Relaxed structures from a DFT study of SiH2Cl adsorbed on Co/Si-terminated CoSi(100) precovered with 8.5 Cl per nm²

They can include metastable forms and reference structures, such as a clean host or a free molecule. Learned potentials proposed many of the starting structures, and made any amorphous part.

A slab (Cl11Co48H2Si49), relaxed in rev-vdW-DF2 with the first 48 atoms held:
110
Lattice="12.4992 0 0 -3.1248 9.3744 0 0 0 25" pbc="T T F"
Co 0 2.219 6
Co 6.25 2.219 6
Co 3.125 5.344 6
Co 9.374 5.344 6
Co 0 8.469 6
Co 6.25 8.469 6
Si 0.983 0 6.055
Si 7.232 0 6.055
Si 4.107 3.125 6.055
Si 10.357 3.125 6.055
Si 0.983 6.25 6.055
Si 7.232 6.25 6.055
Si 4.687 0.58 6.874
Si 10.937 0.58 6.874
Co 2.468 1.562 6.929
Co 8.718 1.562 6.929
Si 1.562 3.704 6.874
Si 7.812 3.704 6.874
Co -0.657 4.687 6.929
Co 5.593 4.687 6.929
Si -1.562 6.829 6.874
Si 4.687 6.829 6.874
Co 2.468 7.812 6.929
Co 8.718 7.812 6.929
Co 4.687 2.468 8.21
Co 10.937 2.468 8.21
Co 1.562 5.593 8.21
Co 7.812 5.593 8.21
Co -1.562 8.718 8.21
Co 4.687 8.718 8.21
Si 0.58 1.562 8.264
Si 6.829 1.562 8.264
Si 3.704 4.687 8.264
Si 9.954 4.687 8.264
Si 0.58 7.812 8.264
Si 6.829 7.812 8.264
Co 5.344 0 9.139
Co 11.594 0 9.139
Si 3.125 0.983 9.084
Si 9.374 0.983 9.084
Co 2.219 3.125 9.139
Co 8.469 3.125 9.139
Si 0 4.107 9.084
Si 6.25 4.107 9.084
Co -0.906 6.25 9.139
Co 5.344 6.25 9.139
Si 3.125 7.232 9.084
Si 9.374 7.232 9.084
Co 0.013 2.229 10.407
Co 6.257 2.226 10.398
Co 3.115 5.346 10.427
Co 9.393 5.344 10.414
Co -0.014 8.458 10.43
Co 6.254 8.455 10.428
Si 4.102 3.109 10.476
Si 10.356 3.109 10.478
Si 0.979 6.223 10.54
Si 7.242 6.236 10.482
Si -2.152 9.359 10.523
Si 4.111 9.368 10.489
Si 4.657 0.567 11.329
Co 2.486 1.528 11.303
Co 8.728 1.534 11.283
Si 1.591 3.692 11.325
Si 7.829 3.674 11.31
Co 5.612 4.636 11.3
Si -1.548 6.782 11.31
Si 4.715 6.786 11.31
Co 2.497 7.785 11.333
Co 8.76 7.762 11.346
Si 10.884 0.512 11.366
Co -0.607 4.622 11.362
Co 10.99 2.424 12.546
Co 4.765 2.475 12.571
Co 7.829 5.567 12.569
Co 4.693 8.659 12.611
Si 0.626 1.539 12.703
Si 6.877 1.597 12.698
Si 3.744 4.646 12.732
Si 0.583 7.885 12.675
Co -1.604 8.605 12.693
Si 9.964 4.675 12.767
Co 1.621 5.63 12.799
Si 6.892 7.74 12.78
Co 2.283 3.063 13.403
Co 8.543 3.052 13.414
Co -0.834 6.119 13.412
Co 5.392 6.103 13.397
Co 8.509 9.241 13.441
Co 2.263 9.313 13.421
Si 3.198 7.159 13.531
Si 0.089 3.902 13.613
Si 6.405 4.014 13.719
Si 9.432 7.011 13.697
Si 3.713 1.412 14.28
Si 9.974 1.398 14.293
Cl 5.295 9.301 14.749
Cl -1.007 9.341 14.84
Si 0.85 6.344 14.942
H -0.846 6.34 14.975
H 1.103 7.76 15.27
Cl 4.28 6.506 15.369
Cl -0.415 3.444 15.616
Cl 11.352 0.325 15.666
Cl 5.251 0.541 15.663
Cl 9.008 2.82 15.667
Cl 2.864 2.887 15.666
Cl 9.016 6.556 15.729
Cl 6.073 3.878 15.804
Cl 1.386 5.615 16.815

A slab (Cl11Co48H2Si49), relaxed in rev-vdW-DF2 with the first 48 atoms held:
110
Lattice="12.4992 0 0 -3.1248 9.3744 0 0 0 25" pbc="T T F"
Co 0 2.219 6
Co 6.25 2.219 6
Co 3.125 5.344 6
Co 9.374 5.344 6
Co 0 8.469 6
Co 6.25 8.469 6
Si 0.983 0 6.055
Si 7.232 0 6.055
Si 4.107 3.125 6.055
Si 10.357 3.125 6.055
Si 0.983 6.25 6.055
Si 7.232 6.25 6.055
Si 4.687 0.58 6.874
Si 10.937 0.58 6.874
Co 2.468 1.562 6.929
Co 8.718 1.562 6.929
Si 1.562 3.704 6.874
Si 7.812 3.704 6.874
Co -0.657 4.687 6.929
Co 5.593 4.687 6.929
Si -1.562 6.829 6.874
Si 4.687 6.829 6.874
Co 2.468 7.812 6.929
Co 8.718 7.812 6.929
Co 4.687 2.468 8.21
Co 10.937 2.468 8.21
Co 1.562 5.593 8.21
Co 7.812 5.593 8.21
Co -1.562 8.718 8.21
Co 4.687 8.718 8.21
Si 0.58 1.562 8.264
Si 6.829 1.562 8.264
Si 3.704 4.687 8.264
Si 9.954 4.687 8.264
Si 0.58 7.812 8.264
Si 6.829 7.812 8.264
Co 5.344 0 9.139
Co 11.594 0 9.139
Si 3.125 0.983 9.084
Si 9.374 0.983 9.084
Co 2.219 3.125 9.139
Co 8.469 3.125 9.139
Si 0 4.107 9.084
Si 6.25 4.107 9.084
Co -0.906 6.25 9.139
Co 5.344 6.25 9.139
Si 3.125 7.232 9.084
Si 9.374 7.232 9.084
Co 0.013 2.228 10.407
Co 6.257 2.226 10.398
Co 3.115 5.346 10.427
Co 9.393 5.344 10.414
Co -0.014 8.457 10.43
Co 6.254 8.454 10.427
Si 4.102 3.109 10.477
Si 10.356 3.109 10.479
Si 0.979 6.222 10.54
Si 7.242 6.235 10.482
Si -2.152 9.358 10.524
Si 4.111 9.367 10.489
Si 4.657 0.566 11.33
Co 2.485 1.527 11.304
Co 8.727 1.534 11.284
Si 1.591 3.691 11.325
Si 7.828 3.673 11.31
Co 5.612 4.635 11.3
Si -1.547 6.782 11.31
Si 4.714 6.786 11.31
Co 2.497 7.784 11.333
Co 8.76 7.762 11.347
Si 10.883 0.511 11.367
Co -0.607 4.621 11.361
Co 10.989 2.422 12.546
Co 4.764 2.473 12.572
Co 7.829 5.567 12.57
Co 4.693 8.659 12.612
Si 0.626 1.538 12.704
Si 6.877 1.597 12.7
Si 3.744 4.646 12.732
Si 0.581 7.882 12.675
Co -1.605 8.604 12.693
Si 9.965 4.675 12.767
Co 1.621 5.629 12.8
Si 6.892 7.739 12.781
Co 2.283 3.063 13.404
Co 8.543 3.053 13.414
Co -0.834 6.117 13.411
Co 5.392 6.103 13.398
Co 8.509 9.24 13.442
Co 2.262 9.311 13.421
Si 3.198 7.158 13.532
Si 0.089 3.899 13.611
Si 6.405 4.013 13.719
Si 9.431 7.01 13.698
Si 3.709 1.409 14.279
Si 9.972 1.397 14.293
Cl -1.011 9.34 14.842
Cl 5.291 9.303 14.75
Si 0.852 6.343 14.945
H -0.841 6.327 14.979
H 1.113 7.757 15.275
Cl 4.278 6.504 15.37
Cl -0.414 3.438 15.615
Cl 11.347 0.322 15.667
Cl 5.248 0.542 15.663
Cl 9.01 2.821 15.666
Cl 2.865 2.885 15.667
Cl 9.025 6.558 15.732
Cl 6.075 3.88 15.805
Cl 1.381 5.609 16.818

A slab (Cl11Co48H2Si49), relaxed in rev-vdW-DF2 with the first 48 atoms held:
110
Lattice="12.4992 0 0 -3.1248 9.3744 0 0 0 25" pbc="T T F"
Co 0 2.219 6
Co 6.25 2.219 6
Co 3.125 5.344 6
Co 9.374 5.344 6
Co 0 8.469 6
Co 6.25 8.469 6
Si 0.983 0 6.055
Si 7.232 0 6.055
Si 4.107 3.125 6.055
Si 10.357 3.125 6.055
Si 0.983 6.25 6.055
Si 7.232 6.25 6.055
Si 4.687 0.58 6.874
Si 10.937 0.58 6.874
Co 2.468 1.562 6.929
Co 8.718 1.562 6.929
Si 1.562 3.704 6.874
Si 7.812 3.704 6.874
Co -0.657 4.687 6.929
Co 5.593 4.687 6.929
Si -1.562 6.829 6.874
Si 4.687 6.829 6.874
Co 2.468 7.812 6.929
Co 8.718 7.812 6.929
Co 4.687 2.468 8.21
Co 10.937 2.468 8.21
Co 1.562 5.593 8.21
Co 7.812 5.593 8.21
Co -1.562 8.718 8.21
Co 4.687 8.718 8.21
Si 0.58 1.562 8.264
Si 6.829 1.562 8.264
Si 3.704 4.687 8.264
Si 9.954 4.687 8.264
Si 0.58 7.812 8.264
Si 6.829 7.812 8.264
Co 5.344 0 9.139
Co 11.594 0 9.139
Si 3.125 0.983 9.084
Si 9.374 0.983 9.084
Co 2.219 3.125 9.139
Co 8.469 3.125 9.139
Si 0 4.107 9.084
Si 6.25 4.107 9.084
Co -0.906 6.25 9.139
Co 5.344 6.25 9.139
Si 3.125 7.232 9.084
Si 9.374 7.232 9.084
Co -0.01 2.221 10.426
Co 6.269 2.22 10.414
Co 3.129 5.33 10.427
Co 9.36 5.333 10.43
Co 0.008 8.476 10.398
Co 6.262 8.478 10.407
Si 4.117 3.111 10.482
Si 10.353 3.098 10.54
Si 0.987 6.242 10.489
Si 7.222 6.233 10.523
Si -2.148 9.358 10.477
Si 4.106 9.359 10.479
Si 4.704 0.548 11.311
Si 10.966 0.566 11.325
Co 2.487 1.511 11.3
Si 1.59 3.661 11.31
Si 7.827 3.658 11.31
Co 5.635 4.637 11.347
Co -0.628 4.66 11.332
Si -1.592 6.817 11.329
Co 2.478 7.784 11.283
Co 8.736 7.777 11.303
Co 8.767 1.497 11.362
Si 4.634 6.761 11.367
Co 4.741 8.673 12.546
Co 4.704 2.442 12.569
Co 1.567 5.533 12.612
Co -1.484 8.724 12.571
Si 0.62 1.52 12.731
Si 9.956 4.759 12.675
Co 7.769 5.48 12.692
Si 0.628 7.847 12.7
Si 6.876 7.788 12.703
Si 6.84 1.55 12.767
Co 10.995 2.504 12.798
Si 3.766 4.614 12.78
Co 2.267 2.978 13.397
Co 8.541 2.994 13.412
Co 5.384 6.116 13.441
Co -0.863 6.186 13.419
Co 2.294 9.302 13.415
Co 8.534 9.311 13.403
Si 0.072 4.032 13.532
Si 9.465 0.776 13.612
Si 3.281 0.889 13.72
Si 6.307 3.886 13.697
Si 3.725 7.647 14.294
Si -2.538 7.66 14.279
Cl 2.168 6.178 14.75
Cl 8.365 6.215 14.841
Si 10.224 3.221 14.942
H 8.533 3.206 14.979
H 10.485 4.636 15.271
Cl 1.155 3.378 15.369
Cl 8.962 0.317 15.616
Cl 5.895 3.431 15.729
Cl 5.101 6.573 15.667
Cl -0.999 6.791 15.661
Cl 2.762 9.071 15.667
Cl 9.114 9.135 15.667
Cl 2.95 0.752 15.806
Cl 10.759 2.49 16.814

A slab (Cl11Co48H2Si49), relaxed in rev-vdW-DF2 with the first 48 atoms held:
110
Lattice="12.4992 0 0 -3.1248 9.3744 0 0 0 25" pbc="T T F"
Co 0 2.219 6
Co 6.25 2.219 6
Co 3.125 5.344 6
Co 9.374 5.344 6
Co 0 8.469 6
Co 6.25 8.469 6
Si 0.983 0 6.055
Si 7.232 0 6.055
Si 4.107 3.125 6.055
Si 10.357 3.125 6.055
Si 0.983 6.25 6.055
Si 7.232 6.25 6.055
Si 4.687 0.58 6.874
Si 10.937 0.58 6.874
Co 2.468 1.562 6.929
Co 8.718 1.562 6.929
Si 1.562 3.704 6.874
Si 7.812 3.704 6.874
Co -0.657 4.687 6.929
Co 5.593 4.687 6.929
Si -1.562 6.829 6.874
Si 4.687 6.829 6.874
Co 2.468 7.812 6.929
Co 8.718 7.812 6.929
Co 4.687 2.468 8.21
Co 10.937 2.468 8.21
Co 1.562 5.593 8.21
Co 7.812 5.593 8.21
Co -1.562 8.718 8.21
Co 4.687 8.718 8.21
Si 0.58 1.562 8.264
Si 6.829 1.562 8.264
Si 3.704 4.687 8.264
Si 9.954 4.687 8.264
Si 0.58 7.812 8.264
Si 6.829 7.812 8.264
Co 5.344 0 9.139
Co 11.594 0 9.139
Si 3.125 0.983 9.084
Si 9.374 0.983 9.084
Co 2.219 3.125 9.139
Co 8.469 3.125 9.139
Si 0 4.107 9.084
Si 6.25 4.107 9.084
Co -0.906 6.25 9.139
Co 5.344 6.25 9.139
Si 3.125 7.232 9.084
Si 9.374 7.232 9.084
Co -0.021 2.233 10.439
Co 6.276 2.22 10.403
Co 3.121 5.331 10.427
Co 9.36 5.332 10.435
Co 0.001 8.455 10.408
Co 6.272 8.482 10.401
Si 7.241 -0.001 10.453
Si 4.114 3.116 10.457
Si 0.976 6.218 10.523
Si 7.235 6.237 10.521
Si -2.156 9.358 10.471
Si 10.352 3.116 10.559
Si 4.714 0.529 11.284
Si 10.958 0.591 11.325
Co 2.471 1.503 11.293
Si 1.584 3.679 11.327
Si 7.814 3.672 11.3
Co 5.618 4.661 11.337
Si -1.609 6.807 11.347
Si 4.687 6.792 11.289
Co 2.478 7.76 11.344
Co 8.725 7.792 11.309
Co 8.759 1.517 11.357
Co -0.607 4.654 11.384
Co 4.711 2.423 12.505
Co 4.725 8.705 12.503
Co -1.513 8.744 12.575
Si 0.567 1.593 12.735
Si 9.947 4.749 12.704
Co 1.586 5.543 12.733
Co 7.735 5.484 12.708
Si 0.577 7.802 12.699
Si 6.862 7.794 12.705
Si 6.813 1.512 12.768
Si 3.764 4.585 12.753
Co 10.945 2.549 12.854
Co 2.281 2.986 13.382
Co 8.481 2.996 13.398
Co 5.304 6.143 13.44
Co -0.89 6.189 13.435
Co 8.501 9.357 13.408
Si 3.247 0.861 13.5
Co 2.234 9.258 13.481
Si 9.45 0.814 13.591
Si 3.294 7.238 13.557
Si 6.28 3.864 13.684
Si 0.125 3.99 13.721
Si 9.922 7.726 14.294
Cl 8.332 6.278 14.822
H 8.341 3.234 14.928
Si 10.036 3.232 15.036
Cl 2.099 6.115 14.962
Cl 8.661 0.191 15.424
Cl 2.59 1.713 15.376
H 10.263 4.649 15.375
Cl 5.174 6.466 15.568
Cl 2.23 9.294 15.636
Cl 5.837 3.358 15.677
Cl -1.068 6.91 15.664
Cl 9.037 9.217 15.678
Cl 0.295 3.852 15.857
Cl 10.162 2.379 16.921

A slab (Cl10Co48Si48), relaxed in rev-vdW-DF2 with the first 48 atoms held:
106
Lattice="12.4992 0 0 -3.1248 9.3744 0 0 0 25" pbc="T T F"
Co 0 2.219 6
Co 6.25 2.219 6
Co 3.125 5.344 6
Co 9.374 5.344 6
Co 0 8.469 6
Co 6.25 8.469 6
Si 0.983 0 6.055
Si 7.232 0 6.055
Si 4.107 3.125 6.055
Si 10.357 3.125 6.055
Si 0.983 6.25 6.055
Si 7.232 6.25 6.055
Si 4.687 0.58 6.874
Si 10.937 0.58 6.874
Co 2.468 1.562 6.929
Co 8.718 1.562 6.929
Si 1.562 3.704 6.874
Si 7.812 3.704 6.874
Co -0.657 4.687 6.929
Co 5.593 4.687 6.929
Si -1.562 6.829 6.874
Si 4.687 6.829 6.874
Co 2.468 7.812 6.929
Co 8.718 7.812 6.929
Co 4.687 2.468 8.21
Co 10.937 2.468 8.21
Co 1.562 5.593 8.21
Co 7.812 5.593 8.21
Co -1.562 8.718 8.21
Co 4.687 8.718 8.21
Si 0.58 1.562 8.264
Si 6.829 1.562 8.264
Si 3.704 4.687 8.264
Si 9.954 4.687 8.264
Si 0.58 7.812 8.264
Si 6.829 7.812 8.264
Co 5.344 0 9.139
Co 11.594 0 9.139
Si 3.125 0.983 9.084
Si 9.374 0.983 9.084
Co 2.219 3.125 9.139
Co 8.469 3.125 9.139
Si 0 4.107 9.084
Si 6.25 4.107 9.084
Co -0.906 6.25 9.139
Co 5.344 6.25 9.139
Si 3.125 7.232 9.084
Si 9.374 7.232 9.084
Co 0.011 2.21 10.409
Co 6.253 2.218 10.406
Co 3.155 5.35 10.399
Co 9.386 5.356 10.413
Co -0.007 8.459 10.436
Co 6.253 8.463 10.441
Si 4.11 3.098 10.481
Si 10.355 3.1 10.476
Si 0.992 6.247 10.468
Si 7.235 6.249 10.486
Si -2.146 9.347 10.537
Si 4.111 9.37 10.506
Co 2.483 1.53 11.307
Co 8.734 1.538 11.303
Si 1.596 3.667 11.293
Si 7.815 3.673 11.309
Co -0.621 4.625 11.303
Co 5.606 4.635 11.314
Si -1.534 6.785 11.322
Si 4.715 6.792 11.328
Co 2.495 7.804 11.308
Si 4.638 0.544 11.361
Si 10.887 0.543 11.376
Co 8.754 7.781 11.365
Co 1.615 5.594 12.543
Co 4.748 2.451 12.595
Co 11.024 2.49 12.579
Co 7.8 5.576 12.571
Co 4.68 8.658 12.648
Si 0.641 1.533 12.721
Si 6.87 1.58 12.724
Si 3.723 4.639 12.723
Si 9.938 4.709 12.703
Co -1.604 8.585 12.722
Si 6.872 7.749 12.8
Si 0.614 7.752 12.758
Co 2.26 3.057 13.442
Co 8.542 3.079 13.411
Co -0.874 6.099 13.404
Co 5.348 6.107 13.428
Co 8.504 9.289 13.438
Si 0.156 3.996 13.514
Si 3.125 7.132 13.51
Co 2.228 9.268 13.459
Si 6.388 4.007 13.71
Si 9.385 7.041 13.687
Si 3.658 1.382 14.287
Si 9.987 1.466 14.297
Cl 5.334 9.337 14.823
Cl -0.966 9.214 14.859
Cl -0.456 4.932 15.425
Cl 4.063 6.469 15.395
Cl 5.151 0.416 15.685
Cl 11.484 0.592 15.665
Cl 2.713 2.857 15.702
Cl 9.149 2.966 15.667
Cl 9.016 6.691 15.74
Cl 6.033 3.826 15.791
